Relaxed structures: W2Mo2Si7Ge

Hydrostatic pressure was applied to W2Mo2Si7Ge. The atoms and the lattice relaxed at each pressure.

W2Mo2Si7Ge (I4mm), relaxed in optPBE-vdW (VASP):
{"group": "I4mm", "cell": {"a": 4.606, "c": 15.905}, "sites": [["Ge", "2a", 0, 0, 0.6678], ["Mo", "4b", 0, 0.5, 0.2516], ["Si", "2a", 0, 0, 0.169], ["Si", "2a", 0, 0, 0.3321], ["Si", "2a", 0, 0, 0.8338], ["Si", "4b", 0, 0.5, 0.0808], ["Si", "4b", 0, 0.5, 0.417], ["W", "2a", 0, 0, 0.0005], ["W", "2a", 0, 0, 0.4981]]}

W2Mo2Si7Ge (I4mm), relaxed in AM05 (VASP):
{"group": "I4mm", "cell": {"a": 4.526, "c": 15.708}, "sites": [["Ge", "2a", 0, 0, 0.6674], ["Mo", "4b", 0, 0.5, 0.2515], ["Si", "2a", 0, 0, 0.1684], ["Si", "2a", 0, 0, 0.3325], ["Si", "2a", 0, 0, 0.8342], ["Si", "4b", 0, 0.5, 0.0813], ["Si", "4b", 0, 0.5, 0.4166], ["W", "2a", 0, 0, 0.0005], ["W", "2a", 0, 0, 0.4983]]}

W2Mo2Si7Ge (I4mm), relaxed in r2SCAN+SOC (our DFT code):
{"group": "I4mm", "cell": {"a": 4.556, "c": 15.712}, "sites": [["Ge", "2a", 0, 0, 0.6676], ["Mo", "4b", 0, 0.5, 0.2514], ["Si", "2a", 0, 0, 0.1687], ["Si", "2a", 0, 0, 0.3322], ["Si", "2a", 0, 0, 0.8339], ["Si", "4b", 0, 0.5, 0.081], ["Si", "4b", 0, 0.5, 0.417], ["W", "2a", 0, 0, 0.0005], ["W", "2a", 0, 0, 0.4983]]}

W2Mo2Si7Ge (I4mm), relaxed in HISS+SOC (our DFT code):
{"group": "I4mm", "cell": {"a": 4.524, "c": 15.607}, "sites": [["Ge", "2a", 0, 0, 0.668], ["Mo", "4b", 0, 0.5, 0.2513], ["Si", "2a", 0, 0, 0.1691], ["Si", "2a", 0, 0, 0.3318], ["Si", "2a", 0, 0, 0.8333], ["Si", "4b", 0, 0.5, 0.081], ["Si", "4b", 0, 0.5, 0.4171], ["W", "2a", 0, 0, 0.0005], ["W", "2a", 0, 0, 0.4983]]}

W2Mo2Si7Ge (I4mm), relaxed in optB88-vdW (CP2K):
{"group": "I4mm", "cell": {"a": 4.611, "c": 15.903}, "sites": [["Ge", "2a", 0, 0, 0.6678], ["Mo", "4b", 0, 0.5, 0.2519], ["Si", "2a", 0, 0, 0.1693], ["Si", "2a", 0, 0, 0.332], ["Si", "2a", 0, 0, 0.8339], ["Si", "4b", 0, 0.5, 0.0803], ["Si", "4b", 0, 0.5, 0.4171], ["W", "2a", 0, 0, 0.0005], ["W", "2a", 0, 0, 0.498]]}

W2Mo2Si7Ge (I4mm), at 1.5 GPa, relaxed in r2SCAN (our DFT code):
{"group": "I4mm", "cell": {"a": 4.545, "c": 15.685}, "sites": [["Ge", "2a", 0, 0, 0.6676], ["Mo", "4b", 0, 0.5, 0.2514], ["Si", "2a", 0, 0, 0.1687], ["Si", "2a", 0, 0, 0.3322], ["Si", "2a", 0, 0, 0.8339], ["Si", "4b", 0, 0.5, 0.0811], ["Si", "4b", 0, 0.5, 0.4169], ["W", "2a", 0, 0, 0.0005], ["W", "2a", 0, 0, 0.4983]]}

W2Mo2Si7Ge (I4mm), at 1.5 GPa, relaxed in PBEsol (our DFT code):
{"group": "I4mm", "cell": {"a": 4.529, "c": 15.697}, "sites": [["Ge", "2a", 0, 0, 0.6675], ["Mo", "4b", 0, 0.5, 0.2514], ["Si", "2a", 0, 0, 0.1685], ["Si", "2a", 0, 0, 0.3323], ["Si", "2a", 0, 0, 0.8339], ["Si", "4b", 0, 0.5, 0.0814], ["Si", "4b", 0, 0.5, 0.4167], ["W", "2a", 0, 0, 0.0005], ["W", "2a", 0, 0, 0.4983]]}

W2Mo2Si7Ge (I4mm), at 1.5 GPa, relaxed in optPBE-vdW (VASP):
{"group": "I4mm", "cell": {"a": 4.593, "c": 15.87}, "sites": [["Ge", "2a", 0, 0, 0.6677], ["Mo", "4b", 0, 0.5, 0.2515], ["Si", "2a", 0, 0, 0.1689], ["Si", "2a", 0, 0, 0.3321], ["Si", "2a", 0, 0, 0.8338], ["Si", "4b", 0, 0.5, 0.0809], ["Si", "4b", 0, 0.5, 0.4169], ["W", "2a", 0, 0, 0.0005], ["W", "2a", 0, 0, 0.4981]]}

W2Mo2Si7Ge (I4mm), at 1.5 GPa, relaxed in r2SCAN+SOC (our DFT code):
{"group": "I4mm", "cell": {"a": 4.545, "c": 15.682}, "sites": [["Ge", "2a", 0, 0, 0.6676], ["Mo", "4b", 0, 0.5, 0.2514], ["Si", "2a", 0, 0, 0.1686], ["Si", "2a", 0, 0, 0.3323], ["Si", "2a", 0, 0, 0.834], ["Si", "4b", 0, 0.5, 0.0811], ["Si", "4b", 0, 0.5, 0.4169], ["W", "2a", 0, 0, 0.0005], ["W", "2a", 0, 0, 0.4983]]}

W2Mo2Si7Ge (I4mm), at 1.5 GPa, relaxed in HSE06 (our DFT code):
{"group": "I4mm", "cell": {"a": 4.533, "c": 15.659}, "sites": [["Ge", "2a", 0, 0, 0.6679], ["Mo", "4b", 0, 0.5, 0.2514], ["Si", "2a", 0, 0, 0.169], ["Si", "2a", 0, 0, 0.3319], ["Si", "2a", 0, 0, 0.8334], ["Si", "4b", 0, 0.5, 0.081], ["Si", "4b", 0, 0.5, 0.417], ["W", "2a", 0, 0, 0.0005], ["W", "2a", 0, 0, 0.4983]]}

W2Mo2Si7Ge (I4mm), at 1.5 GPa, relaxed in HISS+SOC (our DFT code):
{"group": "I4mm", "cell": {"a": 4.514, "c": 15.58}, "sites": [["Ge", "2a", 0, 0, 0.6679], ["Mo", "4b", 0, 0.5, 0.2513], ["Si", "2a", 0, 0, 0.169], ["Si", "2a", 0, 0, 0.3318], ["Si", "2a", 0, 0, 0.8334], ["Si", "4b", 0, 0.5, 0.0811], ["Si", "4b", 0, 0.5, 0.4171], ["W", "2a", 0, 0, 0.0005], ["W", "2a", 0, 0, 0.4983]]}

W2Mo2Si7Ge (I4mm), at 3 GPa, relaxed in r2SCAN (our DFT code):
{"group": "I4mm", "cell": {"a": 4.534, "c": 15.656}, "sites": [["Ge", "2a", 0, 0, 0.6676], ["Mo", "4b", 0, 0.5, 0.2514], ["Si", "2a", 0, 0, 0.1686], ["Si", "2a", 0, 0, 0.3323], ["Si", "2a", 0, 0, 0.8339], ["Si", "4b", 0, 0.5, 0.0811], ["Si", "4b", 0, 0.5, 0.4169], ["W", "2a", 0, 0, 0.0005], ["W", "2a", 0, 0, 0.4983]]}

W2Mo2Si7Ge (I4mm), at 3 GPa, relaxed in PBEsol (our DFT code):
{"group": "I4mm", "cell": {"a": 4.518, "c": 15.668}, "sites": [["Ge", "2a", 0, 0, 0.6675], ["Mo", "4b", 0, 0.5, 0.2514], ["Si", "2a", 0, 0, 0.1685], ["Si", "2a", 0, 0, 0.3324], ["Si", "2a", 0, 0, 0.8339], ["Si", "4b", 0, 0.5, 0.0815], ["Si", "4b", 0, 0.5, 0.4166], ["W", "2a", 0, 0, 0.0005], ["W", "2a", 0, 0, 0.4983]]}

W2Mo2Si7Ge (I4mm), at 3 GPa, relaxed in optPBE-vdW (VASP):
{"group": "I4mm", "cell": {"a": 4.581, "c": 15.835}, "sites": [["Ge", "2a", 0, 0, 0.6677], ["Mo", "4b", 0, 0.5, 0.2515], ["Si", "2a", 0, 0, 0.1688], ["Si", "2a", 0, 0, 0.3322], ["Si", "2a", 0, 0, 0.8339], ["Si", "4b", 0, 0.5, 0.081], ["Si", "4b", 0, 0.5, 0.4169], ["W", "2a", 0, 0, 0.0005], ["W", "2a", 0, 0, 0.4981]]}

W2Mo2Si7Ge (I4mm), at 3 GPa, relaxed in r2SCAN+SOC (our DFT code):
{"group": "I4mm", "cell": {"a": 4.534, "c": 15.653}, "sites": [["Ge", "2a", 0, 0, 0.6675], ["Mo", "4b", 0, 0.5, 0.2514], ["Si", "2a", 0, 0, 0.1686], ["Si", "2a", 0, 0, 0.3323], ["Si", "2a", 0, 0, 0.834], ["Si", "4b", 0, 0.5, 0.0811], ["Si", "4b", 0, 0.5, 0.4169], ["W", "2a", 0, 0, 0.0005], ["W", "2a", 0, 0, 0.4983]]}

W2Mo2Si7Ge (I4mm), at 3 GPa, relaxed in HSE06 (our DFT code):
{"group": "I4mm", "cell": {"a": 4.523, "c": 15.63}, "sites": [["Ge", "2a", 0, 0, 0.6679], ["Mo", "4b", 0, 0.5, 0.2514], ["Si", "2a", 0, 0, 0.169], ["Si", "2a", 0, 0, 0.3319], ["Si", "2a", 0, 0, 0.8335], ["Si", "4b", 0, 0.5, 0.0811], ["Si", "4b", 0, 0.5, 0.417], ["W", "2a", 0, 0, 0.0005], ["W", "2a", 0, 0, 0.4983]]}

W2Mo2Si7Ge (I4mm), at 3 GPa, relaxed in HISS+SOC (our DFT code):
{"group": "I4mm", "cell": {"a": 4.505, "c": 15.553}, "sites": [["Ge", "2a", 0, 0, 0.6679], ["Mo", "4b", 0, 0.5, 0.2513], ["Si", "2a", 0, 0, 0.169], ["Si", "2a", 0, 0, 0.3318], ["Si", "2a", 0, 0, 0.8334], ["Si", "4b", 0, 0.5, 0.0812], ["Si", "4b", 0, 0.5, 0.417], ["W", "2a", 0, 0, 0.0005], ["W", "2a", 0, 0, 0.4984]]}

W2Mo2Si7Ge (I4mm), at 4.5 GPa, relaxed in r2SCAN (our DFT code):
{"group": "I4mm", "cell": {"a": 4.524, "c": 15.628}, "sites": [["Ge", "2a", 0, 0, 0.6675], ["Mo", "4b", 0, 0.5, 0.2514], ["Si", "2a", 0, 0, 0.1686], ["Si", "2a", 0, 0, 0.3323], ["Si", "2a", 0, 0, 0.834], ["Si", "4b", 0, 0.5, 0.0812], ["Si", "4b", 0, 0.5, 0.4168], ["W", "2a", 0, 0, 0.0005], ["W", "2a", 0, 0, 0.4983]]}

W2Mo2Si7Ge (I4mm), at 4.5 GPa, relaxed in PBEsol (our DFT code):
{"group": "I4mm", "cell": {"a": 4.508, "c": 15.639}, "sites": [["Ge", "2a", 0, 0, 0.6675], ["Mo", "4b", 0, 0.5, 0.2513], ["Si", "2a", 0, 0, 0.1684], ["Si", "2a", 0, 0, 0.3324], ["Si", "2a", 0, 0, 0.834], ["Si", "4b", 0, 0.5, 0.0816], ["Si", "4b", 0, 0.5, 0.4166], ["W", "2a", 0, 0, 0.0005], ["W", "2a", 0, 0, 0.4983]]}

W2Mo2Si7Ge (I4mm), at 4.5 GPa, relaxed in optPBE-vdW (VASP):
{"group": "I4mm", "cell": {"a": 4.57, "c": 15.802}, "sites": [["Ge", "2a", 0, 0, 0.6676], ["Mo", "4b", 0, 0.5, 0.2515], ["Si", "2a", 0, 0, 0.1687], ["Si", "2a", 0, 0, 0.3322], ["Si", "2a", 0, 0, 0.8339], ["Si", "4b", 0, 0.5, 0.0811], ["Si", "4b", 0, 0.5, 0.4168], ["W", "2a", 0, 0, 0.0005], ["W", "2a", 0, 0, 0.4981]]}

W2Mo2Si7Ge (I4mm), at 4.5 GPa, relaxed in AM05 (VASP):
{"group": "I4mm", "cell": {"a": 4.495, "c": 15.624}, "sites": [["Ge", "2a", 0, 0, 0.6673], ["Mo", "4b", 0, 0.5, 0.2514], ["Si", "2a", 0, 0, 0.1682], ["Si", "2a", 0, 0, 0.3326], ["Si", "2a", 0, 0, 0.8342], ["Si", "4b", 0, 0.5, 0.0816], ["Si", "4b", 0, 0.5, 0.4165], ["W", "2a", 0, 0, 0.0005], ["W", "2a", 0, 0, 0.4983]]}

W2Mo2Si7Ge (I4mm), at 4.5 GPa, relaxed in r2SCAN+SOC (our DFT code):
{"group": "I4mm", "cell": {"a": 4.524, "c": 15.625}, "sites": [["Ge", "2a", 0, 0, 0.6675], ["Mo", "4b", 0, 0.5, 0.2514], ["Si", "2a", 0, 0, 0.1685], ["Si", "2a", 0, 0, 0.3324], ["Si", "2a", 0, 0, 0.834], ["Si", "4b", 0, 0.5, 0.0812], ["Si", "4b", 0, 0.5, 0.4168], ["W", "2a", 0, 0, 0.0005], ["W", "2a", 0, 0, 0.4983]]}

W2Mo2Si7Ge (I4mm), at 4.5 GPa, relaxed in HSE06 (our DFT code):
{"group": "I4mm", "cell": {"a": 4.513, "c": 15.602}, "sites": [["Ge", "2a", 0, 0, 0.6678], ["Mo", "4b", 0, 0.5, 0.2514], ["Si", "2a", 0, 0, 0.1689], ["Si", "2a", 0, 0, 0.3319], ["Si", "2a", 0, 0, 0.8335], ["Si", "4b", 0, 0.5, 0.0812], ["Si", "4b", 0, 0.5, 0.4169], ["W", "2a", 0, 0, 0.0005], ["W", "2a", 0, 0, 0.4983]]}

W2Mo2Si7Ge (I4mm), at 4.5 GPa, relaxed in HISS+SOC (our DFT code):
{"group": "I4mm", "cell": {"a": 4.495, "c": 15.527}, "sites": [["Ge", "2a", 0, 0, 0.6679], ["Mo", "4b", 0, 0.5, 0.2513], ["Si", "2a", 0, 0, 0.1689], ["Si", "2a", 0, 0, 0.3319], ["Si", "2a", 0, 0, 0.8334], ["Si", "4b", 0, 0.5, 0.0812], ["Si", "4b", 0, 0.5, 0.417], ["W", "2a", 0, 0, 0.0005], ["W", "2a", 0, 0, 0.4984]]}

W2Mo2Si7Ge (I4mm), at 4.5 GPa, relaxed in optB88-vdW (CP2K):
{"group": "I4mm", "cell": {"a": 4.574, "c": 15.794}, "sites": [["Ge", "2a", 0, 0, 0.6676], ["Mo", "4b", 0, 0.5, 0.2518], ["Si", "2a", 0, 0, 0.1691], ["Si", "2a", 0, 0, 0.3321], ["Si", "2a", 0, 0, 0.834], ["Si", "4b", 0, 0.5, 0.0806], ["Si", "4b", 0, 0.5, 0.4169], ["W", "2a", 0, 0, 0.0005], ["W", "2a", 0, 0, 0.498]]}
